Relaxed structures: Cmcm SnSe(010) on I4mm Pb2ZrTiO6(110) [perovskite (100)]

2 cells of SnSe(010) on 1 of Pb2ZrTiO6(110), with [10-1] along [1-11]; the film is strained by −2.6% and −5.0% in the plane and +2.1% along its normal. The learned potential PET-MAD placed the film on the substrate, for up to three pairs of terminations. DFT then relaxed up to 6 Å on each side of the interface, with the rest of the substrate held and the rest of the film rigid, and the same atoms of each slab alone.

The strained slab of Cmcm SnSe(010) alone (16 Se and 16 Sn atoms), relaxed in r2SCAN+rVV10:
32
Lattice="5.7721 0 0 -0.1768 5.7694 0 0 0 34.56" pbc="T T F"
Sn 1.695 1.11 6.695
Sn 4.493 3.996 6.695
Se 4.65 1.057 7.157
Se 1.676 3.943 7.157
Se 1.76 1.062 9.424
Se 4.557 3.946 9.424
Sn 4.56 1.125 9.884
Sn 1.586 4.009 9.885
Sn 0.301 2.472 12.732
Sn 3.098 5.357 12.732
Se 3.207 2.479 13.102
Se 0.232 5.364 13.102
Se 0.325 2.478 15.484
Se 3.123 5.363 15.484
Sn 3.195 2.468 15.854
Sn 0.221 5.353 15.854
Sn 1.788 1.03 18.722
Sn 4.585 3.914 18.722
Se 4.694 1.037 19.093
Se 1.72 3.921 19.093
Se 1.813 1.036 21.475
Se 4.61 3.92 21.475
Sn 4.682 1.026 21.845
Sn 1.708 3.911 21.845
Sn 0.261 2.466 24.717
Sn 3.058 5.351 24.717
Se 3.2 2.485 25.115
Se 0.225 5.369 25.115
Se 0.329 2.49 27.457
Se 3.127 5.374 27.457
Sn 3.191 2.481 27.854
Sn 0.217 5.366 27.854

The interface (30 O, 10 Pb, 16 Se, 16 Sn, 5 Ti and 5 Zr atoms), relaxed in r2SCAN+rVV10:
82
Lattice="5.7721 0 0 -0.1768 5.7694 0 0 0 56" pbc="T T F"
O 0.216 2.483 7.083
O 0.097 5.491 7.147
O 3.113 5.479 7.091
O 3.178 2.519 7.169
Zr 1.514 4.131 7.166
Ti 4.5 1.241 7.266
Pb 4.305 4.229 8.934
Pb 1.519 1.359 8.959
O 4.66 1.079 9.061
O 1.671 3.965 9.114
Zr 4.483 1.246 11.142
O 0.354 2.541 11.132
O 3.076 2.59 11.094
Ti 1.515 4.126 11.134
O 3.079 5.32 11.128
O 0.221 5.396 11.117
Pb 1.448 1.395 13.118
O 1.716 3.934 13.059
Pb 4.246 4.279 13.118
O 4.691 1.049 13.177
Ti 4.495 1.239 15.127
O 0.276 2.449 15.127
O 3.178 2.515 15.127
Zr 1.508 4.136 15.127
O 3.156 5.418 15.127
O 0.105 5.496 15.127
O 4.691 1.049 17.077
Pb 1.448 1.395 17.136
Pb 4.246 4.279 17.136
O 1.716 3.934 17.195
Zr 4.482 1.251 19.145
O 0.358 2.534 19.145
O 3.08 2.611 19.145
Ti 1.52 4.124 19.145
O 3.074 5.334 19.145
O 0.204 5.4 19.145
Pb 1.406 1.311 21.15
O 1.736 3.967 21.095
Pb 4.222 4.23 21.081
O 4.732 1.042 21.212
O 3.327 5.263 23.09
Ti 4.437 1.215 23.192
O 3.025 2.358 23.156
O 0.134 2.582 23.238
Zr 1.542 4.088 23.197
O 0.357 5.678 23.179
Pb 1.237 1.274 25.023
O 4.668 0.933 25.061
O 1.897 4.11 25.235
Pb 4.185 4.346 25.158
Sn 1.012 4.711 27.517
Sn 3.867 1.91 27.744
Se 0.822 2.1 28.149
Se 3.619 4.991 28.17
Se 3.726 2.084 30.508
Se 0.746 4.986 30.456
Sn 0.976 1.922 30.946
Sn 3.814 4.823 30.974
Sn 5.089 0.721 33.771
Sn 2.115 3.605 33.771
Se 2.224 0.728 34.141
Se 5.021 3.612 34.141
Se 5.114 0.726 36.523
Se 2.14 3.611 36.523
Sn 2.212 0.717 36.893
Sn 5.009 3.601 36.893
Sn 3.602 2.163 39.761
Sn 0.628 5.048 39.761
Se 0.737 2.17 40.132
Se 3.534 5.055 40.132
Se 3.627 2.169 42.514
Se 0.653 5.053 42.514
Sn 0.725 2.159 42.884
Sn 3.522 5.044 42.884
Sn 5.049 0.715 45.756
Sn 2.075 3.599 45.756
Se 2.217 0.733 46.154
Se 5.014 3.618 46.154
Se 5.118 0.738 48.496
Se 2.144 3.623 48.496
Sn 2.208 0.73 48.893
Sn 5.006 3.614 48.893
